Relaxed structures from a DFT study of gaseous BBr3(OMe2); name: tribromo(dimethyl ether)boron

They can include metastable forms and fragments. An ion may have rearranged or come apart. Learned potentials proposed many of the starting structures.

The neutral form of BBr3(OMe2) (1 B, 3 Br, 2 C, 6 H and 1 O atoms, singlet), relaxed in ωB97X-D3(BJ):
13
pbc="F F F"
B -0.956 -1.147 -0.033
Br -1.954 -1.306 -1.734
Br -0.142 -2.879 0.466
Br -2.055 -0.363 1.431
C -0.105 1.178 -0.842
O 0.244 -0.121 -0.282
C 1.21 0.032 0.797
H -0.613 1.773 -0.071
H 0.831 1.649 -1.166
H -0.767 0.996 -1.692
H 0.748 0.608 1.611
H 1.479 -0.971 1.136
H 2.08 0.552 0.377

The cation of BBr3(OMe2) (1 B, 3 Br, 2 C, 6 H and 1 O atoms, charge +1, doublet), relaxed in ωB97X-D3(BJ):
13
pbc="F F F"
B -0.944 -1.008 0.066
Br -1.814 -1.593 -1.664
Br -0.279 -2.912 0.214
Br -2.093 -0.364 1.456
C -0.124 1.212 -0.844
O 0.219 -0.089 -0.24
C 1.232 0.048 0.823
H -0.599 1.841 -0.08
H 0.815 1.642 -1.21
H -0.805 1.009 -1.677
H 0.804 0.639 1.643
H 1.491 -0.964 1.15
H 2.098 0.539 0.364

The anion of BBr3(OMe2) (1 B, 3 Br, 2 C, 6 H and 1 O atoms, charge -1, doublet), relaxed in ωB97X-D3(BJ):
13
pbc="F F F"
B -1.364 -0.594 -0.775
Br -2.898 0.17 -1.933
Br -1.088 -2.54 -1.261
Br -2.009 -0.497 1.193
C -0.082 1.463 -0.676
O -0.159 0.089 -0.971
C 1.943 -0.887 1.553
H -0.282 1.652 0.393
H 0.938 1.803 -0.917
H -0.808 2.04 -1.275
H 1.38 -0.845 2.488
H 1.401 -0.847 0.604
H 3.029 -1.006 1.577

The neutral form of BBr2(OMe2) (1 B, 2 Br, 2 C, 6 H and 1 O atoms, doublet), relaxed in ωB97X-D3(BJ):
12
pbc="F F F"
B -1.428 -0.393 -0.669
Br -2.37 -1.883 0.174
Br -2.173 1.415 -0.396
C 0.32 -0.156 1.232
O 0.06 -0.402 -0.178
C 0.964 0.318 -1.05
H -0.382 -0.774 1.783
H 0.158 0.902 1.441
H 1.348 -0.455 1.432
H 1.979 0.026 -0.783
H 0.808 1.39 -0.923
H 0.716 0.013 -2.063

The cation of BBr2(OMe2) (1 B, 2 Br, 2 C, 6 H and 1 O atoms, charge +1, singlet), relaxed in ωB97X-D3(BJ):
12
pbc="F F F"
B 0.431 -1.426 0.507
Br 2.228 -1.924 0.418
Br -0.912 -2.522 1.197
C 1.006 0.96 -0.344
O 0.047 -0.123 0.014
C -1.38 0.298 -0.11
H 1.988 0.644 -0.014
H 0.958 1.077 -1.424
H 0.67 1.847 0.188
H -1.939 -0.556 -0.476
H -1.713 0.616 0.875
H -1.384 1.111 -0.83

The anion of BBr2(OMe2) (1 B, 2 Br, 2 C, 6 H and 1 O atoms, charge -1, singlet), relaxed in ωB97X-D3(BJ):
12
pbc="F F F"
B -0.648 -0.365 2.567
Br -1.409 -1.911 1.372
Br -1.276 -0.905 4.469
C -0.587 0.992 -1.122
O 0.772 0.854 -1.495
C 1.373 -0.227 -0.807
H -0.689 1.101 -0.035
H -0.972 1.881 -1.627
H -1.172 0.114 -1.428
H 2.431 -0.238 -1.081
H 1.264 -0.114 0.278
H 0.912 -1.183 -1.092
